Relaxed point defects in SnZr3O8 (P2)

Each is one defect in a periodic cell, named by the atoms that it adds and removes. Nearby atoms may have rearranged, and its site needn't be the most stable one. Unless it was free, the lattice is the bulk crystal's, which may come from another functional.

One Zr vacancy (O64Sn8Zr23, charge -4), loosely relaxed in r2SCAN:
95
Lattice="0 11.408 0 -9.9136 5.704 0.0562 -0.0977 5.704 10.4427" pbc="T T T"
Sn -0.02 1.062 0.007
Zr -2.489 3.91 0.027
Sn -9.908 12.438 0.069
O -3.907 10.805 0.848
O -3.889 5.127 0.923
O -3.594 7.975 0.921
O -3.647 13.691 0.941
O -8.689 13.871 0.878
O -8.79 16.655 1.038
O -8.862 8.06 1.116
O -8.663 11.298 1.27
O -6.145 6.245 1.621
O -1.219 11.979 1.648
O -1.189 6.322 1.666
O -1.412 9.165 1.733
O -6.003 12.066 1.733
O -6.434 14.841 1.729
O -1.452 3.494 1.753
O -6.275 9.032 1.884
Zr -7.51 7.57 2.494
Zr -7.615 13.046 2.471
Zr -5.031 4.571 2.602
Zr -9.825 10.332 2.591
Zr -5.041 10.301 2.573
Zr -2.492 7.484 2.653
Zr -2.488 13.189 2.66
Zr -9.926 16.064 2.67
O -3.902 6.288 3.525
O -3.582 9.167 3.519
O -8.614 14.778 3.499
O -3.611 14.857 3.535
O -8.572 9.136 3.635
O -3.847 12.012 3.591
O -8.832 17.7 3.619
O -8.843 11.976 3.69
O -6.373 13.604 4.243
O -1.151 5.109 4.279
O -6.111 10.764 4.336
O -1.155 10.831 4.298
O -6.113 16.452 4.289
O -6.375 7.891 4.39
O -1.371 7.942 4.366
O -1.354 13.653 4.356
Sn -5.016 6.65 5.202
Zr -2.529 9.62 5.233
Sn -5.064 12.394 5.209
Zr -7.518 15.185 5.208
Zr -2.528 15.32 5.232
Zr -7.45 9.481 5.317
Sn -9.952 12.353 5.32
Sn -9.906 18.099 5.315
O -3.683 7.941 6.099
O -8.589 13.591 6.13
O -3.7 13.652 6.11
O -8.855 10.748 6.232
O -3.901 10.83 6.169
O -8.858 16.467 6.184
O -3.904 16.515 6.188
O -8.591 19.306 6.278
O -6.126 17.677 6.829
O -1.15 6.292 6.944
O -1.472 9.168 6.946
O -6.14 11.992 6.901
O -1.208 12.014 6.876
O -6.392 14.839 6.89
O -1.443 14.859 6.93
O -6.352 9.072 7.026
Zr -2.562 7.487 7.813
Zr -2.565 13.191 7.807
Zr -9.938 10.276 7.919
Zr -5.043 10.361 7.855
Zr -9.931 16.009 7.948
Zr -5.142 16.04 7.933
Zr -7.458 13.273 8.03
Zr -7.35 18.747 8.053
O -8.695 14.737 8.631
O -3.639 9.168 8.735
O -3.601 14.904 8.715
O -3.84 11.983 8.816
O -3.866 17.733 8.798
O -8.964 17.77 8.79
O -8.533 20.544 8.792
O -8.821 11.947 8.908
O -6.308 17.002 9.252
O -6.107 13.763 9.408
O -1.459 7.975 9.546
O -6.176 10.95 9.488
O -1.407 13.694 9.526
O -1.164 16.535 9.543
O -1.15 10.806 9.617
O -6.28 19.576 9.646
Zr -2.566 15.319 10.443
Sn -5.035 12.469 10.463
Sn -5.062 18.142 10.452
Zr -7.534 21.16 10.482

One Zr vacancy (O64Sn8Zr23, charge -3, atomic moments summing to 0.9 μB), loosely relaxed in r2SCAN:
95
Lattice="0 11.408 0 -9.9136 5.704 0.0562 -0.0977 5.704 10.4427" pbc="T T T"
Sn -0.029 1.05 0.001
Zr -2.48 3.903 0.029
Sn -9.904 12.444 0.067
O -3.888 5.122 0.918
O -3.599 7.977 0.925
O -3.915 10.804 0.854
O -3.645 13.691 0.943
O -8.696 13.885 0.886
O -8.852 8.07 1.085
O -8.776 16.672 1.054
O -8.658 11.309 1.281
O -6.144 6.241 1.618
O -1.191 6.32 1.661
O -1.416 9.166 1.731
O -1.207 11.982 1.651
O -6.005 12.064 1.738
O -6.437 14.839 1.733
O -1.442 3.491 1.754
O -6.284 9.01 1.91
Zr -7.541 7.523 2.491
Zr -7.618 13.051 2.474
Zr -5.023 4.566 2.594
Zr -2.487 7.485 2.65
Zr -9.831 10.343 2.6
Zr -5.027 10.315 2.586
Zr -2.486 13.188 2.659
Zr -9.925 16.047 2.669
O -3.897 6.285 3.52
O -3.586 9.168 3.52
O -8.607 14.781 3.522
O -3.616 14.849 3.538
O -8.576 9.126 3.621
O -3.848 12.003 3.589
O -8.83 17.696 3.626
O -8.839 11.982 3.71
O -1.155 5.112 4.278
O -6.108 10.761 4.337
O -1.152 10.836 4.293
O -6.392 13.599 4.273
O -6.108 16.463 4.283
O -6.363 7.895 4.354
O -1.371 7.951 4.366
O -1.355 13.654 4.354
Sn -5 6.655 5.198
Zr -2.53 9.628 5.231
Sn -5.054 12.393 5.21
Zr -7.491 15.218 5.214
Zr -2.53 15.316 5.232
Sn -0.058 6.653 5.267
Zr -7.47 9.502 5.31
Sn -9.914 18.102 5.313
O -3.683 7.949 6.099
O -3.7 13.653 6.11
O -8.856 10.759 6.235
O -3.903 10.833 6.175
O -8.605 13.603 6.175
O -8.861 16.465 6.184
O -3.901 16.52 6.187
O -8.581 19.303 6.257
O -6.134 17.679 6.809
O -1.154 6.289 6.949
O -1.469 9.17 6.943
O -6.141 11.986 6.893
O -1.207 12.006 6.878
O -6.392 14.828 6.906
O -1.44 14.853 6.926
O -6.357 9.073 7.005
Zr -2.566 7.487 7.816
Zr -2.568 13.192 7.808
Zr -9.944 10.268 7.923
Zr -5.042 10.342 7.857
Zr -9.951 16.024 7.932
Zr -5.137 16.051 7.923
Zr -7.413 13.215 8.039
Zr -7.347 18.75 8.049
O -8.689 14.703 8.606
O -3.635 9.168 8.737
O -3.61 14.902 8.713
O -3.852 11.989 8.812
O -3.865 17.731 8.803
O -8.961 17.763 8.787
O -8.531 20.54 8.789
O -8.819 11.939 8.911
O -6.31 17.018 9.241
O -6.112 13.78 9.441
O -1.453 7.977 9.541
O -6.192 10.973 9.47
O -1.409 13.693 9.524
O -1.165 16.53 9.544
O -1.143 10.805 9.608
O -6.273 19.591 9.637
Zr -2.573 15.314 10.441
Sn -5.024 12.46 10.469
Sn -5.065 18.15 10.454
Zr -7.534 21.162 10.481

One Sn vacancy (O64Sn7Zr24, charge -3, atomic moments summing to 0.9 μB), relaxed in r2SCAN:
95
Lattice="0 11.408 0 -9.9136 5.704 0.0562 -0.0977 5.704 10.4427" pbc="T T T"
Sn -4.916 6.732 0.039
Zr -2.417 9.756 0.045
Zr -7.457 9.574 0.063
O -3.58 7.996 0.876
O -3.919 10.85 0.926
O -8.702 11.013 0.921
O -3.618 13.664 0.876
O -3.804 5.181 0.973
O -8.65 13.827 0.967
O -8.557 16.68 1.199
O -8.699 8.424 1.261
O -1.438 3.418 1.727
O -1.067 6.273 1.669
O -6.037 6.37 1.728
O -6.298 9.142 1.735
O -1.337 9.088 1.683
O -6.08 12.054 1.729
O -6.36 14.898 1.702
O -1.358 11.75 1.755
Zr -9.777 10.191 2.499
Zr -4.985 4.633 2.633
Zr -2.48 7.415 2.558
Zr -7.552 7.462 2.608
Zr -5 10.339 2.648
Zr -2.474 13.147 2.603
Zr -7.475 13.245 2.63
Zr -9.891 16.107 2.579
O -3.588 9.125 3.449
O -8.786 11.964 3.522
O -3.618 14.844 3.53
O -3.853 6.288 3.583
O -3.878 12.011 3.578
O -8.566 14.839 3.598
O -8.553 9.117 3.688
O -8.855 17.712 3.691
O -1.089 5.03 4.185
O -6.327 7.944 4.344
O -1.379 7.893 4.276
O -1.124 10.768 4.337
O -1.384 13.589 4.349
O -6.324 13.678 4.34
O -6.125 16.518 4.331
O -6.111 10.813 4.356
Sn -5.006 6.687 5.247
Zr -2.547 9.552 5.174
Sn -9.938 12.327 5.18
Sn -5.006 12.42 5.246
Zr -2.476 15.31 5.194
Zr -7.463 9.55 5.322
Sn -0.073 12.328 5.315
Zr -7.534 15.309 5.302
O -3.681 7.943 6.145
O -3.9 10.813 6.135
O -8.625 13.589 6.144
O -8.883 10.769 6.155
O -3.685 13.676 6.15
O -3.885 16.517 6.163
O -8.629 19.301 6.218
O -8.921 16.438 6.308
O -1.156 6.303 6.802
O -1.457 9.117 6.807
O -6.132 12.011 6.914
O -1.443 14.84 6.898
O -6.158 17.697 6.909
O -6.418 9.123 7.044
O -1.225 11.964 6.971
O -6.392 14.843 6.966
Zr -5.011 10.341 7.845
Zr -0.115 4.701 7.917
Zr -2.459 7.461 7.884
Zr -7.537 13.145 7.894
Zr -2.535 13.246 7.862
Zr -5.028 16.042 7.86
Zr -7.53 18.822 7.938
Zr -0.232 10.192 7.994
O -8.657 11.756 8.743
O -3.713 9.143 8.756
O -3.93 12.055 8.766
O -8.572 14.828 8.768
O -3.652 14.898 8.791
O -8.942 17.679 8.826
O -3.973 17.778 8.767
O -8.671 20.494 8.811
O -1.315 8.417 9.236
O -1.449 16.678 9.299
O -1.364 13.822 9.529
O -6.207 16.59 9.52
O -6.093 10.852 9.567
O -1.303 11.008 9.576
O -6.393 13.665 9.62
O -6.431 19.403 9.622
Zr -2.554 9.572 10.427
Sn -0.098 12.521 10.44
Zr -7.595 21.165 10.447
Sn -5.094 18.139 10.455

One interstitial O atom (O65Sn8Zr24, charge -2), loosely relaxed in r2SCAN:
97
Lattice="0 11.408 0 -9.9136 5.704 0.0562 -0.0977 5.704 10.4427" pbc="T T T"
Zr -2.467 3.949 0.04
Sn -9.896 6.654 0.069
Sn -4.992 6.673 0.076
Sn -9.89 12.411 0.076
Zr -7.391 15.245 0.069
O -3.629 7.934 0.933
O -3.575 13.653 0.908
O -3.876 5.088 1.013
O -8.594 7.971 0.953
O -8.781 10.826 1.048
O -3.832 10.796 0.971
O -8.54 13.617 1
O -8.792 16.499 1.007
O -1.184 6.255 1.627
O -6.028 12.015 1.586
O -1.388 3.446 1.739
O -6.113 6.297 1.747
O -1.345 9.115 1.69
O -6.345 9.164 1.727
O -1.103 11.997 1.701
O -6.339 14.809 1.791
Zr -2.462 13.189 2.619
Zr -5.007 4.606 2.693
Zr -7.47 7.54 2.655
Zr -2.474 7.488 2.651
Zr -9.922 10.341 2.728
Zr -5.035 10.394 2.691
Zr -7.382 13.044 2.741
Zr -9.937 15.996 2.722
O -3.528 9.204 3.421
O -9.03 12.144 3.542
O -3.566 14.863 3.525
O -3.878 6.339 3.587
O -8.497 9.213 3.606
O -3.841 12.018 3.616
O -8.51 14.851 3.58
O -8.808 17.733 3.596
O -6.588 11.262 3.884
O -1.195 5.191 4.315
O -6.256 8.067 4.334
O -1.153 10.887 4.348
O -1.326 13.719 4.329
O -1.405 8.061 4.368
O -6.218 13.791 4.373
O -6.118 16.62 4.359
Sn -0.077 6.775 5.239
Zr -2.716 9.748 5.249
Sn -4.98 6.765 5.26
Zr -7.234 9.734 5.288
Sn -4.984 12.421 5.262
Zr -7.457 15.331 5.269
Zr -2.516 15.33 5.251
Sn -9.886 18.183 5.279
O -5.006 10.279 5.387
O -3.752 13.8 6.145
O -8.554 19.466 6.141
O -3.69 8.058 6.177
O -8.795 10.894 6.186
O -8.643 13.723 6.189
O -8.763 16.605 6.211
O -3.851 16.616 6.157
O -3.296 11.291 6.632
O -1.153 6.328 6.921
O -1.458 9.212 6.915
O -6.101 12.082 6.944
O -1.458 14.858 6.941
O -6.084 17.753 6.933
O -0.896 12.172 7.003
O -6.413 14.876 6.995
O -6.487 9.196 7.146
Zr -4.92 10.401 7.749
Zr -2.58 13.048 7.772
Zr -4.965 16.011 7.82
Zr -2.496 7.537 7.861
Zr -9.94 10.297 7.855
Zr -7.517 13.192 7.907
Zr -9.959 16.058 7.854
Zr -7.5 18.888 7.87
O -3.633 14.803 8.725
O -3.627 9.165 8.774
O -8.87 11.991 8.828
O -8.59 14.853 8.783
O -3.853 17.703 8.766
O -8.651 20.506 8.846
O -3.933 12.002 8.92
O -8.772 17.645 8.923
O -6.142 10.796 9.531
O -1.183 10.825 9.49
O -1.432 13.611 9.537
O -6.091 16.497 9.502
O -1.181 16.499 9.515
O -1.38 7.97 9.569
O -6.399 13.66 9.612
O -6.354 19.34 9.59
Zr -2.572 15.231 10.436
Sn -4.982 18.092 10.421
Zr -7.515 15.364 10.467

One interstitial O atom (O65Sn8Zr24, charge -1, atomic moments summing to 0.9 μB), loosely relaxed in r2SCAN:
97
Lattice="0 11.408 0 -9.9136 5.704 0.0562 -0.0977 5.704 10.4427" pbc="T T T"
Zr -2.487 3.95 0.04
Zr -7.405 15.289 0.046
Sn -9.89 6.69 0.079
Sn -5.002 6.694 0.077
Sn -9.902 12.417 0.068
O -3.649 7.962 0.933
O -3.602 13.668 0.91
O -3.883 5.112 1.015
O -8.584 7.984 0.974
O -8.797 10.838 1.034
O -3.846 10.811 0.953
O -8.568 13.65 0.983
O -8.806 16.517 0.989
O -1.168 6.279 1.643
O -6.075 12.006 1.604
O -1.407 3.458 1.732
O -6.122 6.301 1.734
O -1.376 9.132 1.687
O -6.35 9.164 1.729
O -1.109 12.012 1.698
O -6.359 14.83 1.753
Zr -2.499 7.484 2.632
Zr -0.037 10.31 2.634
Zr -4.99 10.36 2.649
Zr -2.479 13.196 2.616
Zr -5.022 4.606 2.693
Zr -0.025 4.633 2.651
Zr -7.45 7.534 2.677
Zr -7.428 13.091 2.677
O -3.533 9.196 3.457
O -3.901 12.061 3.537
O -3.58 14.871 3.534
O -3.886 6.337 3.587
O -8.525 9.194 3.606
O -8.954 12.092 3.575
O -8.542 14.859 3.562
O -8.807 17.733 3.601
O -6.43 11.147 4.049
O -1.189 5.179 4.309
O -1.38 8.03 4.342
O -6.22 8.127 4.348
O -1.152 10.881 4.342
O -1.329 13.719 4.32
O -6.253 13.84 4.287
O -6.152 16.652 4.337
Sn -0.073 6.756 5.241
Sn -5.067 12.485 5.172
Zr -2.514 15.322 5.249
Sn -4.984 6.762 5.264
Zr -2.582 9.643 5.272
Zr -7.382 9.7 5.306
Zr -7.489 15.353 5.254
Sn -9.909 18.171 5.272
O -4.602 10.462 5.588
O -3.702 13.667 6.109
O -3.896 16.557 6.148
O -8.572 19.447 6.137
O -3.656 8 6.188
O -8.834 10.882 6.209
O -8.617 13.696 6.161
O -8.79 16.596 6.215
O -3.094 11.09 6.797
O -1.181 6.291 6.904
O -1.362 9.11 6.929
O -6.091 12.072 6.906
O -1.473 14.847 6.947
O -6.099 17.753 6.931
O -0.911 12.17 7.003
O -6.408 14.865 6.954
O -6.448 9.198 7.066
Zr -0.072 4.602 7.83
Zr -4.913 10.393 7.802
Zr -2.564 13.068 7.797
Zr -5.002 16.017 7.837
Zr -2.493 7.497 7.893
Zr -7.505 13.181 7.89
Zr -9.958 16.056 7.881
Zr -7.499 18.894 7.878
O -3.642 14.805 8.711
O -3.64 9.131 8.79
O -8.88 12.007 8.828
O -8.581 14.855 8.775
O -3.876 17.689 8.784
O -8.635 20.526 8.813
O -3.943 12.018 8.916
O -8.783 17.667 8.915
O -6.159 10.826 9.516
O -1.207 10.848 9.491
O -1.425 13.648 9.539
O -6.124 16.523 9.512
O -1.207 16.539 9.516
O -1.38 7.988 9.586
O -6.391 13.68 9.595
O -6.361 19.367 9.58
Zr -2.583 15.256 10.426
Sn -5.012 18.111 10.436
Zr -7.525 15.359 10.476

One interstitial Zr atom (O64Sn8Zr25, charge +4), loosely relaxed in r2SCAN:
97
Lattice="0 11.408 0 -9.9136 5.704 0.0562 -0.0977 5.704 10.4427" pbc="T T T"
Zr -2.511 9.63 0.014
Zr -2.482 3.984 0.088
Sn -9.898 6.862 0.104
O -3.686 8.05 0.917
O -3.791 10.939 0.933
O -8.675 11.041 0.93
O -3.607 13.741 0.898
O -8.752 16.67 0.917
O -3.835 5.258 1.023
O -8.719 13.873 1.002
O -8.678 8.164 1.111
O -1.114 6.306 1.642
O -1.439 9.076 1.677
O -1.082 11.986 1.678
O -6.032 12.065 1.692
O -6.41 14.887 1.688
O -1.383 3.461 1.763
O -6.076 6.377 1.753
O -6.398 9.182 1.784
Zr -9.824 10.412 2.446
Zr -4.902 10.316 2.538
Zr -2.497 13.119 2.547
Zr -9.851 15.888 2.495
Zr -5.075 4.629 2.625
Zr -2.57 7.391 2.608
Zr -7.464 13.175 2.61
Zr -7.458 7.499 2.722
O -3.662 9.018 3.518
O -3.668 14.788 3.463
O -3.764 11.938 3.574
O -8.852 12.002 3.601
O -8.54 14.808 3.6
O -8.798 17.633 3.608
O -3.749 6.088 3.8
O -8.573 9.26 3.754
O -1.146 10.571 4.162
O -6.035 10.954 4.158
O -1.095 4.92 4.302
O -1.45 7.827 4.309
O -1.31 13.454 4.331
O -6.266 13.704 4.283
O -6.125 16.572 4.343
O -6.318 8.078 4.412
Zr -2.918 15.557 5.124
Zr -0.052 3.304 5.218
Sn -0.049 6.715 5.218
Zr -2.583 9.512 5.209
Sn -0.048 11.866 5.216
Sn -4.937 12.451 5.179
Sn -5.073 6.747 5.318
Zr -7.427 15.213 5.286
Zr -7.092 9.851 5.369
O -3.692 13.785 6.081
O -3.744 8.002 6.211
O -8.918 10.623 6.188
O -3.88 10.872 6.154
O -8.559 13.529 6.185
O -8.697 19.162 6.16
O -8.863 16.278 6.329
O -3.97 16.661 6.34
O -6.261 11.791 6.695
O -1.438 14.964 6.741
O -1.156 6.299 6.892
O -1.468 9.105 6.895
O -1.209 11.933 6.883
O -6.246 17.641 6.92
O -6.34 9.083 7.031
O -6.346 14.721 6.978
Zr -2.552 13.202 7.771
Zr -2.547 7.47 7.881
Zr -4.934 10.334 7.868
Zr -7.439 13.096 7.887
Zr -7.513 18.824 7.947
Zr -0.189 4.71 8.049
Zr -0.159 10.188 7.996
Zr -5.108 16.021 7.956
O -3.934 12.082 8.743
O -3.612 14.885 8.711
O -8.625 20.576 8.729
O -3.599 9.183 8.806
O -8.571 14.781 8.816
O -8.928 17.692 8.817
O -3.978 17.77 8.804
O -8.897 12.011 8.853
O -1.331 13.87 9.381
O -1.294 8.168 9.491
O -6.174 10.961 9.471
O -1.259 10.967 9.573
O -6.326 13.752 9.58
O -6.214 16.639 9.564
O -1.336 16.747 9.564
O -6.407 19.442 9.598
Sn -0.115 12.565 10.391
Zr -7.527 21.096 10.407
Sn -5.054 12.46 10.469
Zr -7.5 15.333 10.48
Sn -5.055 18.207 10.469

One interstitial Zr atom (O64Sn8Zr25, charge +3, atomic moments summing to 0.8 μB), loosely relaxed in r2SCAN:
97
Lattice="0 11.408 0 -9.9136 5.704 0.0562 -0.0977 5.704 10.4427" pbc="T T T"
Zr -2.485 3.965 0.078
Sn -9.902 6.843 0.099
O -3.678 8.035 0.915
O -3.803 10.916 0.924
O -8.677 11.031 0.94
O -3.596 13.72 0.902
O -8.755 16.65 0.923
O -3.836 5.236 1.013
O -8.712 13.854 1.005
O -8.672 8.137 1.086
O -1.116 6.317 1.638
O -1.437 9.087 1.684
O -1.083 11.984 1.674
O -6.031 12.065 1.691
O -6.398 14.88 1.696
O -1.383 3.455 1.752
O -6.071 6.366 1.751
O -6.381 9.17 1.765
Zr -4.909 10.317 2.54
Zr -9.838 10.408 2.469
Zr -9.851 15.9 2.511
Zr -5.055 4.623 2.638
Zr -2.57 7.396 2.605
Zr -2.477 13.122 2.577
Zr -7.463 13.17 2.616
Zr -7.457 7.497 2.718
O -3.658 9.029 3.517
O -3.651 14.779 3.469
O -3.767 11.934 3.575
O -8.85 12.017 3.614
O -8.539 14.806 3.602
O -8.782 17.626 3.606
O -8.525 9.271 3.689
O -3.751 6.105 3.78
O -1.138 10.595 4.174
O -6.059 10.956 4.151
O -1.108 4.994 4.273
O -1.446 7.863 4.298
O -1.267 13.45 4.322
O -6.274 13.706 4.289
O -6.112 16.559 4.345
O -6.308 8.05 4.406
Zr -2.581 9.536 5.203
Sn -0.049 11.924 5.217
Sn -4.952 12.438 5.181
Zr -2.864 15.523 5.15
Sn -5.059 6.734 5.309
Zr -9.956 9.126 5.288
Zr -7.146 9.826 5.345
Sn -9.96 12.473 5.27
Zr -7.433 15.239 5.289
O -3.704 13.754 6.085
O -3.736 8.001 6.202
O -8.89 10.709 6.225
O -3.896 10.857 6.151
O -8.562 13.567 6.193
O -8.739 19.146 6.176
O -8.874 16.299 6.317
O -3.949 16.66 6.339
O -6.261 11.806 6.711
O -1.49 14.98 6.811
O -1.158 6.317 6.873
O -1.472 9.104 6.89
O -1.226 11.925 6.888
O -6.24 17.64 6.918
O -6.358 9.073 7.025
O -6.351 14.734 6.978
Zr -2.555 13.2 7.777
Zr -2.546 7.466 7.874
Zr -4.958 10.328 7.857
Zr -7.437 13.101 7.888
Zr -5.099 16.023 7.95
Zr -7.531 18.824 7.923
Zr -0.164 4.722 8.022
Zr -0.16 10.195 7.982
O -3.941 12.068 8.745
O -3.631 14.874 8.727
O -8.629 20.567 8.74
O -3.615 9.174 8.797
O -8.573 14.791 8.81
O -8.925 17.684 8.823
O -3.976 17.769 8.801
O -8.892 12.029 8.862
O -1.35 13.827 9.416
O -1.299 8.152 9.486
O -6.177 10.941 9.48
O -1.254 10.942 9.573
O -6.333 13.738 9.58
O -6.205 16.621 9.568
O -1.332 16.735 9.556
O -6.413 19.425 9.595
Sn -0.11 12.543 10.398
Zr -7.531 21.079 10.415
Sn -5.055 12.449 10.469
Zr -7.51 15.331 10.482
Zr -2.597 15.33 10.45
Sn -5.052 18.197 10.468

One interstitial Sn atom (O64Sn9Zr24, charge +4), loosely relaxed in r2SCAN:
97
Lattice="0 11.408 0 -9.9136 5.704 0.0562 -0.0977 5.704 10.4427" pbc="T T T"
Zr -2.438 3.918 0.024
Sn -9.909 6.745 0.072
Zr -7.472 9.617 0.059
Sn -9.912 12.506 0.072
Sn -4.941 12.564 0.092
Zr -7.438 15.379 0.123
O -3.708 5.337 0.914
O -3.794 10.966 0.905
O -8.638 8.039 0.96
O -3.755 8.163 0.985
O -8.756 10.925 0.964
O -8.55 13.727 0.957
O -3.728 13.875 1.102
O -8.789 16.653 1.063
O -6.059 6.308 1.697
O -1.067 6.368 1.687
O -6.392 9.082 1.725
O -1.447 9.181 1.675
O -6.034 11.998 1.729
O -1.115 12.075 1.739
O -1.444 3.481 1.782
O -6.34 14.879 1.814
Zr -4.85 4.701 2.415
Zr -4.896 10.2 2.498
Zr -2.506 7.471 2.602
Zr -9.855 10.322 2.579
Zr -0.111 10.331 2.612
Zr -7.427 13.139 2.616
Zr -7.52 7.399 2.655
Zr -2.506 13.19 2.708
O -8.615 14.791 3.518
O -3.896 6.291 3.587
O -8.607 9.032 3.561
O -3.586 9.099 3.587
O -8.711 11.949 3.623
O -3.824 11.913 3.59
O -3.626 14.948 3.745
O -8.702 17.503 3.838
O -1.077 5.248 4.148
O -6.09 10.605 4.22
O -1.313 8.006 4.274
O -1.155 10.865 4.332
O -6.402 7.842 4.354
O -6.208 13.481 4.405
O -1.357 13.775 4.391
O -6.057 16.341 4.361
Sn -9.903 12.452 5.222
Zr -7.878 15.541 5.192
Zr -2.137 4.124 5.329
Sn -5.001 6.739 5.261
Zr -7.528 9.539 5.251
Zr -2.479 9.53 5.272
Sn -5.001 11.938 5.263
Sn -0.107 12.454 5.303
Sn -5.005 14.822 5.262
O -3.796 13.484 6.12
O -8.655 13.783 6.13
O -3.605 7.843 6.172
O -8.842 10.878 6.198
O -3.952 16.342 6.159
O -8.699 19.423 6.249
O -3.909 10.607 6.305
O -8.919 16.671 6.385
O -1.303 6.101 6.692
O -6.383 14.952 6.78
O -6.423 9.104 6.939
O -6.18 11.92 6.936
O -1.296 11.954 6.903
O -6.106 17.706 6.938
O -1.398 9.035 6.968
O -1.394 14.793 7.007
Zr -7.506 13.19 7.814
Zr -2.484 7.403 7.869
Zr -9.898 10.335 7.908
Zr -0.15 10.328 7.944
Zr -2.578 13.143 7.912
Zr -7.505 18.881 7.916
Zr -5.11 10.204 8.023
Zr -5.152 16.12 8.104
O -8.564 14.891 8.743
O -3.67 14.883 8.71
O -3.616 9.085 8.802
O -3.972 11.999 8.798
O -8.89 12.075 8.79
O -3.942 17.718 8.834
O -8.937 17.779 8.845
O -8.563 20.589 8.847
O -6.291 13.86 9.427
O -1.212 16.65 9.466
O -6.263 19.559 9.541
O -1.374 8.035 9.571
O -1.242 10.921 9.566
O -6.201 10.952 9.628
O -1.463 13.723 9.574
O -6.287 16.731 9.619
Sn -5.069 12.561 10.434
Zr -2.571 15.383 10.4

One interstitial Sn atom (O64Sn9Zr24, charge +2), loosely relaxed in r2SCAN:
97
Lattice="0 11.408 0 -9.9136 5.704 0.0562 -0.0977 5.704 10.4427" pbc="T T T"
Sn -4.957 6.805 0.027
Zr -2.504 9.646 0.034
Zr -2.49 3.998 0.086
Sn -9.908 6.855 0.109
O -3.629 13.753 0.834
O -3.679 8.067 0.939
O -8.811 16.63 0.858
O -3.853 5.277 0.99
O -3.797 10.936 0.963
O -8.662 11.043 0.95
O -8.708 13.854 0.988
O -8.698 8.181 1.106
O -1.415 3.48 1.742
O -1.105 6.303 1.656
O -6.112 6.429 1.709
O -1.425 9.085 1.683
O -6.394 9.194 1.742
O -1.096 12.013 1.696
O -6.04 12.052 1.699
O -6.465 14.907 1.726
Zr -9.814 10.358 2.454
Zr -2.58 13.135 2.526
Zr -9.839 15.923 2.518
Zr -5.15 4.717 2.581
Zr -2.531 7.408 2.614
Zr -4.934 10.293 2.59
Zr -7.492 13.147 2.601
Zr -7.469 7.542 2.76
O -3.895 14.779 3.364
O -3.619 9.033 3.526
O -8.706 17.544 3.482
O -3.835 11.933 3.56
O -8.865 11.975 3.571
O -8.579 14.772 3.6
O -8.591 9.19 3.744
O -3.729 6.073 3.756
O -1.141 10.611 4.181
O -6.076 10.87 4.204
O -1.762 13.806 4.228
O -1.045 4.891 4.332
O -1.416 7.813 4.314
O -6.351 13.643 4.316
O -6.229 8.068 4.394
O -6.136 16.566 4.357
Zr -2.919 15.451 4.95
Sn -0.048 3.134 5.219
Sn -0.048 6.63 5.217
Zr -2.547 9.501 5.226
Sn -0.052 11.965 5.213
Sn -4.988 12.412 5.176
Sn -5.022 6.709 5.317
Zr -7.465 15.208 5.268
Zr -7.089 9.752 5.546
O -3.874 10.861 6.135
O -3.782 13.771 6.102
O -3.658 7.937 6.179
O -8.965 10.599 6.158
O -8.594 13.518 6.178
O -8.25 8.115 6.271
O -8.869 16.321 6.308
O -3.935 16.571 6.288
O -6.284 11.774 6.737
O -1.416 14.894 6.753
O -1.145 6.274 6.92
O -1.429 9.07 6.896
O -6.177 17.635 6.931
O -1.304 11.844 7.005
O -6.391 14.737 6.971
O -6.111 9.074 7.131
Zr -2.539 13.246 7.734
Zr -2.515 7.444 7.893
Zr -4.856 10.422 7.911
Zr -7.481 13.114 7.878
Zr -5.077 15.999 7.904
Zr -0.193 4.661 8.037
Zr -0.167 10.228 7.969
Zr -7.429 18.84 7.967
O -3.613 14.899 8.75
O -3.542 9.205 8.768
O -8.907 12.012 8.84
O -3.898 12.134 8.787
O -8.586 14.792 8.811
O -8.912 17.721 8.801
O -3.97 17.758 8.793
O -8.595 20.597 8.754
O -1.315 13.88 9.392
O -1.308 8.144 9.512
O -6.154 10.979 9.505
O -6.209 16.637 9.533
O -1.346 16.744 9.544
O -1.195 10.924 9.633
O -6.334 13.768 9.555
O -6.385 19.453 9.662
Sn -0.104 12.556 10.39
Zr -7.515 21.108 10.409
Zr -7.508 15.351 10.459
Sn -5.054 18.169 10.468
